Relaxed structures from a DFT study of these cases:
- tetrakis(dimethylamido)hafnium adsorbed on a full inhibitor layer of hexanethiol (bound by HexSH → C6H13S* + ½ H2; 6.1 per nm²) on bare Cu(111)
- the reaction [C6H13S]* + Hf(NMe2)4 → NMe2* + [C6H13S]Hf(NMe2)3 (Hf(NMe2)4 = tetrakis(dimethylamido)hafnium) at a full inhibitor layer of hexanethiol (bound by HexSH → C6H13S* + ½ H2; 6.1 per nm²) on bare Cu(111)
- the reaction Hf(NMe2)4 → Hf(NMe2)3* + NMe2* (Hf(NMe2)4 = tetrakis(dimethylamido)hafnium) at a full inhibitor layer of hexanethiol (bound by HexSH → C6H13S* + ½ H2; 6.1 per nm²) on bare Cu(111)
- the reaction Hf(NMe2)4 → C8H23HfN4* + H* (by C-H scission; Hf(NMe2)4 = tetrakis(dimethylamido)hafnium) at a full inhibitor layer of hexanethiol (bound by HexSH → C6H13S* + ½ H2; 6.1 per nm²) on bare Cu(111)
- tetrakis(dimethylamido)hafnium adsorbed on a full inhibitor layer of hexanethiol (bound by HexSH → C6H13S* + ½ H2; 6.1 per nm²), less one molecule per cell, on bare Cu(111)
- the reaction Hf(NMe2)4 → C8H23HfN4* + H* (by C-H scission; Hf(NMe2)4 = tetrakis(dimethylamido)hafnium) at a full inhibitor layer of hexanethiol (bound by HexSH → C6H13S* + ½ H2; 6.1 per nm²), less one molecule per cell, on bare Cu(111)
- the reaction Hf(NMe2)4 → Hf(NMe2)3* + NMe2* (Hf(NMe2)4 = tetrakis(dimethylamido)hafnium) at a full inhibitor layer of hexanethiol (bound by HexSH → C6H13S* + ½ H2; 6.1 per nm²), less one molecule per cell, on bare Cu(111)
- the reaction [C6H13S]* + Hf(NMe2)4 → NMe2* + [C6H13S]Hf(NMe2)3 (Hf(NMe2)4 = tetrakis(dimethylamido)hafnium) at a full inhibitor layer of hexanethiol (bound by HexSH → C6H13S* + ½ H2; 6.1 per nm²), less one molecule per cell, on bare Cu(111)

They can include metastable forms and reference structures, such as a clean host or a free molecule. Learned potentials proposed many of the starting structures, and made any amorphous part.

A slab (C62Cu108H141HfN4S9), relaxed in r2SCAN+rVV10 with the first 54 atoms held:
325
Lattice="13.0813 0 0 -6.5407 11.3288 0 0 0 37.5" pbc="T T F"
Cu 2.907 0 6
Cu 7.267 0 6
Cu 11.628 0 6
Cu 0.727 1.259 6
Cu 5.087 1.259 6
Cu 9.448 1.259 6
Cu -1.454 2.518 6
Cu 2.907 2.518 6
Cu 7.267 2.518 6
Cu 0.727 3.776 6
Cu 5.087 3.776 6
Cu 9.448 3.776 6
Cu -1.454 5.035 6
Cu 2.907 5.035 6
Cu 7.267 5.035 6
Cu -3.634 6.294 6
Cu 0.727 6.294 6
Cu 5.087 6.294 6
Cu -1.454 7.553 6
Cu 2.907 7.553 6
Cu 7.267 7.553 6
Cu -3.634 8.811 6
Cu 0.727 8.811 6
Cu 5.087 8.811 6
Cu -5.814 10.07 6
Cu -1.453 10.07 6
Cu 2.907 10.07 6
Cu 1.454 0 8.056
Cu 5.814 0 8.056
Cu 10.174 0 8.056
Cu -0.727 1.259 8.056
Cu 3.634 1.259 8.056
Cu 7.994 1.259 8.056
Cu 1.454 2.518 8.056
Cu 5.814 2.518 8.056
Cu 10.174 2.518 8.056
Cu -0.727 3.776 8.056
Cu 3.634 3.776 8.056
Cu 7.994 3.776 8.056
Cu -2.907 5.035 8.056
Cu 1.454 5.035 8.056
Cu 5.814 5.035 8.056
Cu -0.727 6.294 8.056
Cu 3.634 6.294 8.056
Cu 7.994 6.294 8.056
Cu -2.907 7.553 8.056
Cu 1.454 7.553 8.056
Cu 5.814 7.553 8.056
Cu -5.087 8.811 8.056
Cu -0.727 8.811 8.056
Cu 3.634 8.811 8.056
Cu -2.907 10.07 8.056
Cu 1.454 10.07 8.056
Cu 5.814 10.07 8.056
Cu 2.164 1.247 10.091
Cu 6.525 1.247 10.095
Cu 10.886 1.247 10.096
Cu 0 2.513 10.094
Cu 4.362 2.514 10.09
Cu 8.722 2.512 10.093
Cu 2.178 3.761 10.131
Cu 6.54 3.758 10.134
Cu 10.9 3.758 10.134
Cu -0.016 5.024 10.093
Cu 4.344 5.024 10.095
Cu 8.705 5.024 10.096
Cu -2.18 6.29 10.095
Cu 2.181 6.29 10.092
Cu 6.541 6.288 10.093
Cu -0.002 7.536 10.132
Cu 4.358 7.536 10.133
Cu 8.72 7.533 10.136
Cu -2.196 8.8 10.093
Cu 2.164 8.8 10.095
Cu 6.526 8.799 10.096
Cu -4.36 10.064 10.095
Cu 0.001 10.066 10.092
Cu 4.361 10.065 10.093
Cu -2.183 11.313 10.13
Cu 2.179 11.311 10.134
Cu 6.54 11.31 10.134
Cu 0.761 1.286 12.143
Cu 5.116 1.287 12.143
Cu 9.479 1.283 12.147
Cu 2.897 2.524 12.136
Cu 7.258 2.518 12.148
Cu 0.677 3.758 12.146
Cu 5.034 3.756 12.144
Cu 9.394 3.751 12.144
Cu -1.419 5.064 12.143
Cu 2.934 5.063 12.148
Cu 7.297 5.059 12.148
Cu 0.718 6.299 12.142
Cu 5.076 6.296 12.145
Cu -1.503 7.534 12.146
Cu 2.854 7.533 12.146
Cu 7.216 7.526 12.145
Cu -3.6 8.836 12.147
Cu 0.754 8.839 12.147
Cu 5.119 8.836 12.146
Cu -1.464 10.077 12.14
Cu 2.897 10.07 12.148
Cu -3.685 11.308 12.144
Cu 0.675 11.308 12.146
Cu 5.035 11.304 12.144
Cu 11.621 2.518 12.151
Cu 9.443 6.291 12.155
Cu 7.26 10.069 12.153
S 3.644 1.217 13.908
S 8.016 1.199 13.917
S 12.386 1.187 13.91
S 10.212 4.946 13.914
S 1.463 4.996 13.919
S 5.827 4.983 13.913
S 8.021 8.739 13.914
S -0.72 8.78 13.916
S 3.655 8.752 13.917
H 1.954 2.333 15.21
H 3.484 3.224 15.226
H -0.217 6.126 15.226
H 1.319 7.006 15.236
H -2.394 9.913 15.228
H -0.852 10.784 15.243
C 3.036 2.232 15.329
H 6.342 2.281 15.269
H 10.728 2.26 15.286
H -0.817 3.14 15.307
H 7.861 3.19 15.263
C 0.864 6.018 15.344
H 8.54 6.016 15.279
H 4.163 6.083 15.261
H -3.014 6.914 15.294
H 5.696 6.969 15.267
C -1.313 9.798 15.345
H 1.974 9.827 15.264
H 6.367 9.807 15.3
H -5.186 10.701 15.3
H 3.491 10.74 15.265
C 11.811 2.147 15.382
C 7.427 2.192 15.365
C 9.625 5.917 15.376
C 5.246 5.977 15.363
C 3.06 9.74 15.364
C 7.452 9.706 15.387
C 3.413 1.562 16.635
C -0.943 9.119 16.649
H 11.77 0.419 16.654
H 7.436 0.489 16.671
H 2.987 0.552 16.662
H 0.215 1.275 16.662
H 4.501 1.43 16.675
H 8.932 1.396 16.671
C 12.209 1.424 16.654
C 7.841 1.508 16.655
H 9.61 4.192 16.653
H 0.803 4.342 16.681
H 5.217 4.27 16.661
H -1.961 5.077 16.664
H 6.73 5.149 16.673
H 2.327 5.202 16.682
C 10.031 5.205 16.653
C 1.241 5.347 16.65
C 5.642 5.281 16.651
H 3.065 8.039 16.671
H 7.445 7.983 16.668
H -1.394 8.12 16.679
H -4.122 8.86 16.658
H 4.562 8.946 16.674
H 0.142 8.959 16.679
C 7.871 8.994 16.66
C 3.471 9.058 16.655
H 1.86 2.475 17.822
H 3.371 3.358 17.829
H -0.29 6.288 17.848
C 11.787 2.168 17.916
C 2.949 2.345 17.858
C 7.385 2.26 17.901
H 10.701 2.32 17.908
H 6.294 2.371 17.885
H -0.854 3.174 17.913
H 7.788 3.281 17.884
C 9.592 5.942 17.914
C 5.192 6.035 17.899
C 0.796 6.135 17.879
H 8.502 6.065 17.91
H 4.105 6.183 17.867
H -3.076 6.958 17.909
H 5.63 7.042 17.902
H 1.239 7.139 17.853
C 7.451 9.737 17.925
C 3.012 9.81 17.9
C -1.374 9.912 17.88
H 1.92 9.915 17.885
H 6.361 9.866 17.933
H -2.459 10.076 17.852
H -5.211 10.751 17.91
H 3.409 10.833 17.88
H -0.921 10.911 17.853
H 11.75 0.438 19.2
H 7.409 0.546 19.204
H 2.923 0.654 19.187
H 0.197 1.289 19.196
C 12.191 1.444 19.194
H 4.427 1.544 19.2
H 8.898 1.462 19.21
C 7.805 1.57 19.193
C 3.337 1.67 19.165
H 9.61 4.209 19.195
H 5.13 4.301 19.168
H 0.733 4.442 19.204
H -1.971 5.107 19.192
H 6.653 5.157 19.214
C 10.019 5.228 19.191
H 2.263 5.285 19.203
C 5.566 5.309 19.184
C 1.178 5.445 19.182
H 7.471 8.012 19.217
H 3.045 8.099 19.206
H -1.459 8.22 19.206
H -4.101 8.894 19.182
C -5.19 9.027 19.2
H 0.085 9.038 19.197
H 4.531 9.019 19.206
C 3.438 9.124 19.192
C -0.998 9.216 19.181
C 7.349 2.305 20.446
C 2.875 2.431 20.399
H 6.26 2.425 20.415
H 1.786 2.551 20.363
H -0.869 3.195 20.437
H 7.757 3.322 20.433
H 3.284 3.447 20.371
C 5.12 6.03 20.448
C 0.754 6.213 20.427
H 4.043 6.225 20.39
H -0.329 6.376 20.398
H -3.097 6.976 20.438
H 1.203 7.213 20.404
C 2.984 9.858 20.446
C -1.403 9.99 20.427
H 1.892 9.955 20.432
H -2.485 10.166 20.408
H -5.194 10.783 20.437
H 3.37 10.884 20.422
H -0.943 10.986 20.4
C 11.783 2.186 20.46
H 10.696 2.33 20.458
C 9.591 5.953 20.46
H 8.499 6.058 20.467
H 5.597 7.018 20.491
C -5.589 9.761 20.474
H 6.401 9.87 20.5
C 12.207 1.478 21.739
C 7.75 1.609 21.741
C 3.272 1.75 21.699
H 4.929 4.28 21.717
C -3.035 5.258 21.736
C 5.432 5.25 21.718
C 1.133 5.512 21.725
C -5.109 9.071 21.744
C 3.425 9.176 21.734
C -1.021 9.283 21.721
H 11.763 0.48 21.806
H 7.327 0.601 21.795
H 2.851 0.742 21.758
H 0.211 1.354 21.776
H 8.837 1.511 21.817
H 4.36 1.649 21.779
H 9.624 4.251 21.812
H 0.678 4.519 21.786
H 6.505 5.059 21.807
H -1.946 5.158 21.764
H 2.216 5.378 21.8
H 7.573 8.056 21.818
H 3.023 8.161 21.803
H -1.487 8.294 21.781
H -4.017 8.993 21.761
H 0.061 9.135 21.787
H 4.515 9.097 21.782
H -1.177 2.039 22.627
H 7.402 2.163 22.616
H 2.925 2.307 22.573
H -3.342 5.815 22.623
H 5.116 5.791 22.612
H 0.806 6.083 22.598
H -5.413 9.612 22.643
H 3.092 9.728 22.616
H -1.336 9.854 22.598
H 7.513 6.231 23.543
H 5.811 8.072 23.588
H 1.298 0.433 23.765
H 3.815 0.109 23.867
H -2.807 8.073 24.115
C 7.531 6.315 24.64
H -2.016 6.595 24.68
C 5.94 8.093 24.681
C 1.302 0.237 24.848
H -1.173 8.156 24.779
C -2.151 7.665 24.9
C -2.863 11.274 24.946
H 6.78 5.606 25.026
H 8.512 5.981 24.988
H 5.736 9.116 25.014
H 5.158 7.448 25.112
N 7.262 7.667 25.08
H -6.211 11.129 25.103
N -4.155 10.693 25.245
H -2.059 10.622 25.294
H 3.804 0.924 25.436
H 1.362 1.213 25.355
Hf -4.488 8.858 26.079
N -2.721 7.887 26.214
H -1.753 6.274 27.175
C -1.901 7.36 27.277
H -0.903 7.822 27.288
N -5.241 9.161 27.944
H 6.74 7.374 27.985
H -2.372 7.548 28.243
H -4.327 11.03 28.22
C 6.936 8.247 28.612
C -4.99 10.34 28.747
H 5.969 8.725 28.836
H -5.922 10.879 28.978
H 7.349 7.892 29.568
H -4.518 10.085 29.707

A slab (C62Cu108H141HfN4S9), relaxed in r2SCAN+rVV10 with the first 54 atoms held:
325
Lattice="13.0813 0 0 -6.5407 11.3288 0 0 0 37.5" pbc="T T F"
Cu 2.907 0 6
Cu 7.267 0 6
Cu 11.628 0 6
Cu 0.727 1.259 6
Cu 5.087 1.259 6
Cu 9.448 1.259 6
Cu -1.454 2.518 6
Cu 2.907 2.518 6
Cu 7.267 2.518 6
Cu 0.727 3.776 6
Cu 5.087 3.776 6
Cu 9.448 3.776 6
Cu -1.454 5.035 6
Cu 2.907 5.035 6
Cu 7.267 5.035 6
Cu -3.634 6.294 6
Cu 0.727 6.294 6
Cu 5.087 6.294 6
Cu -1.454 7.553 6
Cu 2.907 7.553 6
Cu 7.267 7.553 6
Cu -3.634 8.811 6
Cu 0.727 8.811 6
Cu 5.087 8.811 6
Cu -5.814 10.07 6
Cu -1.453 10.07 6
Cu 2.907 10.07 6
Cu 1.454 0 8.056
Cu 5.814 0 8.056
Cu 10.174 0 8.056
Cu -0.727 1.259 8.056
Cu 3.634 1.259 8.056
Cu 7.994 1.259 8.056
Cu 1.454 2.518 8.056
Cu 5.814 2.518 8.056
Cu 10.174 2.518 8.056
Cu -0.727 3.776 8.056
Cu 3.634 3.776 8.056
Cu 7.994 3.776 8.056
Cu -2.907 5.035 8.056
Cu 1.454 5.035 8.056
Cu 5.814 5.035 8.056
Cu -0.727 6.294 8.056
Cu 3.634 6.294 8.056
Cu 7.994 6.294 8.056
Cu -2.907 7.553 8.056
Cu 1.454 7.553 8.056
Cu 5.814 7.553 8.056
Cu -5.087 8.811 8.056
Cu -0.727 8.811 8.056
Cu 3.634 8.811 8.056
Cu -2.907 10.07 8.056
Cu 1.454 10.07 8.056
Cu 5.814 10.07 8.056
Cu 2.163 1.246 10.09
Cu 6.523 1.246 10.092
Cu 10.883 1.246 10.093
Cu -0.002 2.511 10.091
Cu 4.359 2.513 10.089
Cu 8.719 2.511 10.089
Cu 2.176 3.759 10.126
Cu 6.537 3.759 10.128
Cu 10.898 3.756 10.13
Cu -0.018 5.022 10.089
Cu 4.342 5.023 10.091
Cu 8.704 5.022 10.095
Cu -2.182 6.288 10.092
Cu 2.179 6.289 10.088
Cu 6.539 6.288 10.09
Cu -0.005 7.536 10.127
Cu 4.356 7.534 10.128
Cu 8.718 7.532 10.131
Cu -2.197 8.799 10.09
Cu 2.161 8.799 10.091
Cu 6.524 8.798 10.094
Cu -4.362 10.064 10.092
Cu -0.001 10.066 10.09
Cu 4.359 10.063 10.088
Cu -2.184 11.312 10.127
Cu 2.176 11.311 10.128
Cu 6.538 11.308 10.13
Cu 0.761 1.284 12.14
Cu 5.115 1.288 12.143
Cu 9.474 1.282 12.145
Cu 2.896 2.524 12.135
Cu 7.253 2.521 12.139
Cu 11.619 2.513 12.148
Cu 9.393 3.749 12.14
Cu 0.675 3.755 12.139
Cu 5.033 3.758 12.141
Cu -1.42 5.06 12.141
Cu 2.934 5.064 12.142
Cu 7.295 5.059 12.147
Cu 0.714 6.299 12.134
Cu 5.073 6.297 12.14
Cu -1.504 7.532 12.141
Cu 2.851 7.533 12.139
Cu 7.213 7.525 12.14
Cu -3.599 8.837 12.141
Cu 0.752 8.839 12.144
Cu 5.115 8.836 12.142
Cu -1.465 10.077 12.136
Cu 2.893 10.072 12.136
Cu -3.685 11.308 12.14
Cu 0.674 11.31 12.143
Cu 5.031 11.302 12.137
Cu 9.44 6.291 12.15
Cu 7.26 10.066 12.151
S 3.646 1.218 13.908
S 8.002 1.22 13.915
S 12.396 1.173 13.904
S 1.464 4.992 13.906
S 5.828 4.994 13.915
S 10.209 4.952 13.908
S 8.03 8.725 13.909
S -0.718 8.777 13.912
S 3.649 8.76 13.907
H 1.985 2.358 15.225
H 3.532 3.218 15.24
H 7.856 3.225 15.239
H -0.207 6.1 15.236
H 1.314 7.005 15.217
H 5.739 6.999 15.242
H -2.367 9.922 15.24
H 1.984 9.893 15.227
H -0.82 10.783 15.236
H 3.526 10.764 15.235
C 3.065 2.234 15.34
H 6.336 2.318 15.261
H 10.773 2.276 15.297
H -0.764 3.143 15.282
C 0.878 6.009 15.335
H 8.569 6.03 15.3
H 4.191 6.14 15.259
H -2.973 6.905 15.307
C -1.286 9.8 15.346
C 3.066 9.777 15.338
H 6.381 9.767 15.316
H -5.188 10.687 15.296
C -1.225 2.156 15.374
C 7.421 2.229 15.355
C 9.653 5.914 15.386
C 5.273 6.017 15.356
C 7.469 9.684 15.388
H 11.834 0.43 16.648
H 0.277 1.288 16.637
C -0.81 1.436 16.644
C 3.433 1.55 16.642
C 1.288 5.348 16.636
C -0.904 9.121 16.646
C 3.443 9.095 16.638
H 2.985 0.549 16.664
H 7.437 0.542 16.679
H 4.518 1.394 16.676
H 8.928 1.458 16.673
C 7.837 1.563 16.653
H 9.623 4.181 16.652
H 0.883 4.33 16.668
H 5.219 4.335 16.687
H -1.934 5.041 16.655
H 2.379 5.238 16.657
H 6.749 5.184 16.671
C 10.06 5.187 16.655
C 5.664 5.337 16.655
H 7.524 7.955 16.659
H -1.353 8.12 16.677
H 3.007 8.089 16.658
H -4.074 8.883 16.651
C -5.167 8.979 16.657
H 0.181 8.962 16.664
H 4.529 8.951 16.671
H 1.903 2.487 17.838
H 3.431 3.338 17.848
H 1.222 7.143 17.831
H 1.905 10.018 17.836
C -1.219 2.174 17.913
C 2.988 2.334 17.872
C 7.374 2.324 17.892
H 10.777 2.333 17.911
H 6.281 2.429 17.873
H -0.771 3.176 17.919
H 7.771 3.346 17.867
C 9.642 5.924 17.923
C 0.828 6.119 17.868
C 5.239 6.125 17.89
H 8.554 6.066 17.923
H -0.264 6.22 17.855
H 4.155 6.292 17.866
H -3.008 6.933 17.92
H 5.694 7.124 17.865
C 7.47 9.7 17.924
H 6.375 9.785 17.933
C -1.325 9.907 17.884
C 2.992 9.871 17.87
H -2.409 10.074 17.865
H -5.235 10.731 17.91
H -0.87 10.905 17.86
H 3.429 10.878 17.854
H 11.825 0.419 19.157
H 2.933 0.634 19.19
H 7.404 0.62 19.205
H 0.268 1.273 19.182
C -0.818 1.426 19.177
H 4.451 1.5 19.214
H 8.89 1.539 19.203
C 3.363 1.644 19.176
C 7.797 1.644 19.188
H 9.628 4.188 19.198
H 0.881 4.425 19.193
H 5.149 4.433 19.219
H -1.934 5.053 19.195
H 6.698 5.245 19.207
C 10.059 5.197 19.196
H 2.357 5.361 19.178
C 5.615 5.427 19.191
C 1.263 5.453 19.166
H 7.562 7.977 19.216
H -1.396 8.203 19.195
H 2.934 8.165 19.179
H -4.05 8.925 19.188
C -5.145 9.009 19.2
H 0.145 9.026 19.182
H 4.455 9.026 19.204
C -0.939 9.201 19.176
C 3.368 9.173 19.17
H 10.759 2.298 20.435
C 2.907 2.403 20.415
C 7.343 2.384 20.44
H 1.819 2.534 20.377
H 6.253 2.495 20.418
H 3.327 3.416 20.394
H 7.743 3.404 20.42
C 0.804 6.195 20.413
C 5.215 6.21 20.435
H -0.29 6.27 20.404
H 4.138 6.41 20.403
H -3.018 6.942 20.45
H 1.169 7.228 20.375
H 5.698 7.194 20.412
C 2.921 9.929 20.414
C -1.334 9.959 20.436
H -2.416 10.135 20.428
H 1.837 10.085 20.373
H -5.226 10.768 20.427
H 3.364 10.931 20.404
H -0.875 10.955 20.418
C 11.842 2.127 20.461
H -0.786 3.126 20.497
C 9.645 5.929 20.466
H 8.557 6.061 20.466
C -5.584 9.733 20.466
H 6.403 9.803 20.479
H 11.787 0.337 21.681
C 12.208 1.345 21.714
C 3.294 1.71 21.712
C 7.762 1.695 21.733
C -3.006 5.217 21.742
C 1.264 5.532 21.702
C 5.565 5.496 21.734
C -0.938 9.233 21.715
C 3.29 9.216 21.707
H 2.871 0.702 21.763
H 7.341 0.688 21.799
H 0.211 1.242 21.822
H 4.381 1.61 21.794
H 8.85 1.596 21.794
H 9.642 4.215 21.802
H 0.912 4.498 21.757
H 5.063 4.526 21.8
H -1.918 5.105 21.783
H 6.64 5.312 21.808
H 2.356 5.506 21.766
H -1.401 8.243 21.765
H 2.809 8.236 21.771
H -4.005 8.994 21.762
C -5.096 9.076 21.751
H 0.144 9.087 21.768
H 4.37 9.052 21.766
H 7.581 8.064 21.858
H 11.837 1.831 22.619
H 2.939 2.255 22.59
H 7.428 2.255 22.609
H -3.317 5.77 22.632
H 0.89 6.058 22.584
H 5.267 6.086 22.605
H -5.394 9.652 22.631
H -1.243 9.788 22.604
H 2.993 9.794 22.585
H -0.436 3.703 23.593
H 5.63 9.349 23.683
H 4.187 0.146 23.76
H 5.069 10.988 24.033
H 1.211 3.556 24.218
H -3.537 10.262 24.27
C 0.158 3.566 24.508
C 5.433 10.066 24.493
C -2.909 11.083 24.623
H 10.83 2.332 24.677
H 4.118 2.415 24.845
H -0.015 4.452 25.138
H 7.431 8.37 25.098
H 4.617 9.642 25.101
N 2.827 0.781 25.242
N -0.191 2.344 25.191
N 6.62 10.316 25.276
H -2.163 10.67 25.322
C 11.489 2.295 25.559
C 3.627 1.905 25.688
Hf 0.892 0.764 25.855
C 7.135 9.098 25.869
H 11.256 1.363 26.093
H 3.005 2.647 26.204
H 11.204 3.128 26.218
H 4.415 1.595 26.391
H 6.394 8.608 26.519
H -5.059 9.302 26.479
N 1.003 0.866 27.897
H -3.891 10.889 27.971
H -0.557 2.239 28.204
C 1.981 0.104 28.645
C 0.161 1.646 28.776
H 2.61 0.757 29.271
H -5.03 10.698 29.316
H 0.752 2.346 29.388
H -0.408 1.012 29.474
